Relaxed structures: Fm-3m Rh(100) on Pm-3m KZnF3(100)

9 cells of Rh(100) on 4 of KZnF3(100), with [01-1] along [010]; the film is strained by +0.2% and +0.2% in the plane and −0.1% along its normal. The learned potential PET-MAD placed the film on the substrate, for up to three pairs of terminations. DFT then relaxed up to 6 Å on each side of the interface, with the rest of the substrate held and the rest of the film rigid, and the same atoms of each slab alone.

The interface (F60K20Rh63Zn20), relaxed in r2SCAN+rVV10:
163
Lattice="8.0688 0 0 0 8.0688 0 0 0 44.8" pbc="T T F"
F 2.012 2.016 6.549
F 6.047 2.016 6.549
F 2.012 6.05 6.549
F 6.047 6.05 6.549
K 4.032 4.032 6.718
K 8.066 4.032 6.718
K 4.032 8.067 6.718
K 8.066 8.067 6.718
Zn 2.014 2.017 8.542
Zn 6.048 2.017 8.542
Zn 2.014 6.051 8.542
Zn 6.048 6.051 8.542
F 2.014 0 8.586
F 6.048 0 8.586
F 4.032 2.014 8.585
F 8.066 2.014 8.585
F 2.014 4.034 8.586
F 6.048 4.034 8.586
F 4.032 6.049 8.585
F 8.066 6.049 8.585
F 2.016 2.016 10.572
F 6.051 2.016 10.572
K 4.033 4.03 10.608
K 8.067 4.03 10.608
F 2.016 6.05 10.572
F 6.051 6.05 10.572
K 4.033 8.065 10.608
K 8.067 8.065 10.608
F 2.017 0 12.588
F 6.052 0 12.588
F 0 2.017 12.588
Zn 2.017 2.017 12.588
F 4.034 2.017 12.588
Zn 6.052 2.017 12.588
F 2.017 4.034 12.588
F 6.052 4.034 12.588
F 0 6.052 12.588
Zn 2.017 6.052 12.588
F 4.034 6.052 12.588
Zn 6.052 6.052 12.588
K 0 0 14.605
K 4.034 0 14.605
F 2.017 2.017 14.605
F 6.052 2.017 14.605
K 0 4.034 14.605
K 4.034 4.034 14.605
F 2.017 6.052 14.605
F 6.052 6.052 14.605
F 2.017 0 16.622
F 6.052 0 16.622
F 0 2.017 16.622
Zn 2.017 2.017 16.622
F 4.034 2.017 16.622
Zn 6.052 2.017 16.622
F 2.017 4.034 16.622
F 6.052 4.034 16.622
F 0 6.052 16.622
Zn 2.017 6.052 16.622
F 4.034 6.052 16.622
Zn 6.052 6.052 16.622
K 0 0 18.639
K 4.034 0 18.639
F 2.017 2.017 18.639
F 6.052 2.017 18.639
K 0 4.034 18.639
K 4.034 4.034 18.639
F 2.017 6.052 18.639
F 6.052 6.052 18.639
F 4.035 2.029 20.59
F 4.034 6.035 20.588
F 2.002 8.066 20.59
F 6.067 8.066 20.589
F 0 2.024 20.682
Zn 2.026 2.006 20.658
Zn 6.043 2.006 20.658
F 2.008 4.032 20.683
F 6.061 4.032 20.683
F 0 6.039 20.685
Zn 2.026 6.058 20.659
Zn 6.043 6.058 20.659
K 0.001 4.028 22.571
K 4.035 4.031 22.595
K 0.001 8.063 22.595
F 2.156 1.871 22.666
F 5.914 1.87 22.667
F 2.162 6.187 22.668
F 5.908 6.187 22.669
K 4.035 8.065 22.686
F 0.001 1.986 24.303
F 2.042 4.027 24.301
F 6.029 4.027 24.301
F 0.001 6.067 24.297
Zn 1.951 2.077 24.669
Zn 6.119 2.077 24.669
Zn 1.949 5.976 24.673
Zn 6.121 5.976 24.673
F 4.035 2.029 24.813
F 4.035 6.013 24.835
F 1.992 8.058 24.823
F 6.079 8.058 24.824
Rh 4.038 2.614 26.995
Rh 4.038 5.313 26.998
Rh 1.353 8.001 26.996
Rh 6.723 8.001 26.996
Rh 1.352 2.616 27.131
Rh 6.725 2.616 27.131
Rh 1.353 5.313 27.12
Rh 6.724 5.313 27.119
Rh 4.038 8.002 27.105
Rh 0.004 1.249 28.882
Rh 2.696 1.274 28.91
Rh 5.38 1.274 28.91
Rh 0.004 3.967 28.945
Rh 2.719 3.966 28.878
Rh 5.358 3.966 28.878
Rh 0.004 6.678 28.873
Rh 2.693 6.656 28.908
Rh 5.383 6.656 28.908
Rh 1.352 2.617 30.789
Rh 4.038 2.62 30.789
Rh 6.725 2.617 30.789
Rh 1.351 5.313 30.788
Rh 4.038 5.311 30.788
Rh 6.725 5.313 30.788
Rh 1.349 7.998 30.789
Rh 4.038 7.999 30.788
Rh 6.727 7.998 30.788
Rh 0.004 1.275 32.703
Rh 2.693 1.275 32.703
Rh 5.383 1.275 32.703
Rh 0.004 3.964 32.703
Rh 2.693 3.964 32.703
Rh 5.383 3.964 32.703
Rh 0.004 6.654 32.703
Rh 2.693 6.654 32.703
Rh 5.383 6.654 32.703
Rh 1.349 2.619 34.593
Rh 4.039 2.619 34.593
Rh 6.728 2.619 34.593
Rh 1.349 5.309 34.593
Rh 4.039 5.309 34.593
Rh 6.728 5.309 34.593
Rh 1.349 7.999 34.593
Rh 4.039 7.999 34.593
Rh 6.728 7.999 34.593
Rh 0.005 1.273 36.483
Rh 2.695 1.273 36.483
Rh 5.385 1.273 36.483
Rh 0.005 3.962 36.483
Rh 2.695 3.962 36.483
Rh 5.385 3.962 36.483
Rh 0.005 6.652 36.483
Rh 2.695 6.652 36.483
Rh 5.385 6.652 36.483
Rh 1.353 2.616 38.285
Rh 4.043 2.616 38.285
Rh 6.733 2.616 38.285
Rh 1.353 5.306 38.285
Rh 4.043 5.306 38.285
Rh 6.733 5.306 38.285
Rh 1.353 7.996 38.285
Rh 4.043 7.996 38.285
Rh 6.733 7.996 38.285

The strained slab of Fm-3m Rh(100) alone (Rh63), relaxed in r2SCAN+rVV10:
63
Lattice="8.0688 0 0 0 8.0688 0 0 0 25.6" pbc="T T F"
Rh 1.347 2.611 7.165
Rh 4.037 2.611 7.165
Rh 6.726 2.611 7.165
Rh 1.347 5.301 7.165
Rh 4.037 5.301 7.165
Rh 6.726 5.301 7.165
Rh 1.347 7.99 7.165
Rh 4.037 7.99 7.165
Rh 6.726 7.99 7.165
Rh 0.002 1.266 8.996
Rh 2.692 1.266 8.996
Rh 5.381 1.266 8.996
Rh 0.002 3.956 8.996
Rh 2.692 3.956 8.996
Rh 5.381 3.956 8.996
Rh 0.002 6.646 8.996
Rh 2.692 6.646 8.996
Rh 5.381 6.646 8.996
Rh 1.347 2.611 10.886
Rh 4.037 2.611 10.886
Rh 6.726 2.611 10.886
Rh 1.347 5.301 10.886
Rh 4.037 5.301 10.886
Rh 6.726 5.301 10.886
Rh 1.347 7.99 10.886
Rh 4.037 7.99 10.886
Rh 6.726 7.99 10.886
Rh 0.002 1.267 12.8
Rh 2.692 1.267 12.8
Rh 5.381 1.267 12.8
Rh 0.002 3.956 12.8
Rh 2.692 3.956 12.8
Rh 5.381 3.956 12.8
Rh 0.002 6.646 12.8
Rh 2.692 6.646 12.8
Rh 5.381 6.646 12.8
Rh 1.347 2.611 14.69
Rh 4.037 2.611 14.69
Rh 6.727 2.611 14.69
Rh 1.347 5.301 14.69
Rh 4.037 5.301 14.69
Rh 6.727 5.301 14.69
Rh 1.347 7.99 14.69
Rh 4.037 7.99 14.69
Rh 6.727 7.99 14.69
Rh 0.004 1.265 16.58
Rh 2.693 1.265 16.58
Rh 5.383 1.265 16.58
Rh 0.004 3.954 16.58
Rh 2.693 3.954 16.58
Rh 5.383 3.954 16.58
Rh 0.004 6.644 16.58
Rh 2.693 6.644 16.58
Rh 5.383 6.644 16.58
Rh 1.352 2.608 18.382
Rh 4.041 2.608 18.382
Rh 6.731 2.608 18.382
Rh 1.352 5.298 18.382
Rh 4.041 5.298 18.382
Rh 6.731 5.298 18.382
Rh 1.352 7.988 18.382
Rh 4.041 7.988 18.382
Rh 6.731 7.988 18.382

The interface (F60K20Rh63Zn20), relaxed in r2SCAN+rVV10:
163
Lattice="8.0688 0 0 0 8.0688 0 0 0 46.08" pbc="T T F"
Zn 2.01 2.018 7.133
F 4.028 2.02 7.067
Zn 6.044 2.018 7.133
F 8.062 2.02 7.067
F 2.008 4.033 7.065
F 6.042 4.033 7.065
Zn 2.01 6.052 7.133
F 4.028 6.055 7.067
Zn 6.044 6.052 7.133
F 8.062 6.055 7.067
F 2.008 8.067 7.065
F 6.042 8.067 7.065
K 4.029 -0.001 9.052
K 8.064 -0.001 9.052
F 2.013 2.017 9.12
F 6.048 2.017 9.12
K 4.029 4.034 9.052
K 8.064 4.034 9.052
F 2.013 6.051 9.12
F 6.048 6.051 9.12
F 2.013 0.002 11.131
F 6.047 0.002 11.131
Zn 2.013 2.019 11.134
F 4.03 2.017 11.13
Zn 6.048 2.019 11.134
F 8.065 2.017 11.13
F 2.013 4.036 11.131
F 6.047 4.036 11.131
Zn 2.013 6.053 11.134
F 4.03 6.051 11.13
Zn 6.048 6.053 11.134
F 8.065 6.051 11.13
K 0 0 13.145
K 4.034 0 13.145
F 2.017 2.017 13.145
F 6.052 2.017 13.145
K 0 4.034 13.145
K 4.034 4.034 13.145
F 2.017 6.052 13.145
F 6.052 6.052 13.145
F 2.017 0 15.162
F 6.052 0 15.162
F 0 2.017 15.162
Zn 2.017 2.017 15.162
F 4.034 2.017 15.162
Zn 6.052 2.017 15.162
F 2.017 4.034 15.162
F 6.052 4.034 15.162
F 0 6.052 15.162
Zn 2.017 6.052 15.162
F 4.034 6.052 15.162
Zn 6.052 6.052 15.162
K 0 0 17.179
K 4.034 0 17.179
F 2.017 2.017 17.179
F 6.052 2.017 17.179
K 0 4.034 17.179
K 4.034 4.034 17.179
F 2.017 6.052 17.179
F 6.052 6.052 17.179
F 2.017 0 19.196
F 6.052 0 19.196
F 0 2.017 19.196
Zn 2.017 2.017 19.196
F 4.034 2.017 19.196
Zn 6.052 2.017 19.196
F 2.017 4.034 19.196
F 6.052 4.034 19.196
F 0 6.052 19.196
Zn 2.017 6.052 19.196
F 4.034 6.052 19.196
Zn 6.052 6.052 19.196
K 8.066 -0.001 21.173
F 2.036 2 21.204
F 6.033 1.993 21.21
K 4.038 4.035 21.172
K 8.066 4.035 21.165
F 2.038 6.068 21.206
F 6.031 6.076 21.212
K 4.038 8.068 21.181
F 8.063 2.005 23.121
F 2.03 4.036 23.112
F 6.042 4.037 23.129
F 8.062 6.063 23.125
Zn 2.012 2.023 23.225
F 4.042 2.009 23.211
Zn 6.058 2.025 23.247
Zn 2.011 6.046 23.231
F 4.042 6.06 23.226
F 2.024 8.067 23.192
F 6.043 8.067 23.248
Zn 6.058 6.045 23.253
K 0.011 0.002 24.995
K 4.01 0.006 24.997
K 0.013 4.031 24.96
K 4.028 4.031 24.994
F 1.938 2.09 25.207
F 1.927 5.977 25.22
F 6.139 2.129 25.259
F 6.149 5.939 25.276
Rh 1.25 2.7 27.813
Rh 6.58 2.694 27.773
Rh 1.251 5.436 27.803
Rh 6.579 5.442 27.761
Rh 1.24 0.035 27.925
Rh 6.591 0.035 27.916
Rh 3.911 2.709 27.921
Rh 3.911 5.427 27.918
Rh 3.911 0.035 27.962
Rh 7.944 4.07 29.603
Rh 2.563 1.385 29.741
Rh 5.267 1.387 29.732
Rh 7.946 1.393 29.693
Rh 2.557 4.069 29.698
Rh 5.276 4.069 29.68
Rh 5.267 6.749 29.729
Rh 7.946 6.742 29.688
Rh 2.563 6.751 29.739
Rh 1.211 0.033 31.595
Rh 3.917 0.033 31.606
Rh 6.614 0.033 31.591
Rh 1.21 2.737 31.581
Rh 3.917 2.736 31.593
Rh 6.615 2.737 31.577
Rh 1.21 5.401 31.579
Rh 3.917 5.401 31.592
Rh 6.615 5.4 31.576
Rh 2.569 1.379 33.503
Rh 5.259 1.379 33.503
Rh 7.948 1.379 33.503
Rh 2.569 4.068 33.503
Rh 5.259 4.068 33.503
Rh 7.948 4.068 33.503
Rh 2.569 6.758 33.503
Rh 5.259 6.758 33.503
Rh 7.948 6.758 33.503
Rh 1.225 0.034 35.393
Rh 3.914 0.034 35.393
Rh 6.604 0.034 35.393
Rh 1.225 2.723 35.393
Rh 3.914 2.723 35.393
Rh 6.604 2.723 35.393
Rh 1.225 5.413 35.393
Rh 3.914 5.413 35.393
Rh 6.604 5.413 35.393
Rh 2.571 1.377 37.283
Rh 5.26 1.377 37.283
Rh 7.95 1.377 37.283
Rh 2.571 4.066 37.283
Rh 5.26 4.066 37.283
Rh 7.95 4.066 37.283
Rh 2.571 6.756 37.283
Rh 5.26 6.756 37.283
Rh 7.95 6.756 37.283
Rh 1.229 0.031 39.085
Rh 3.919 0.031 39.085
Rh 6.608 0.031 39.085
Rh 1.229 2.721 39.085
Rh 3.919 2.721 39.085
Rh 6.608 2.721 39.085
Rh 1.229 5.41 39.085
Rh 3.919 5.41 39.085
Rh 6.608 5.41 39.085
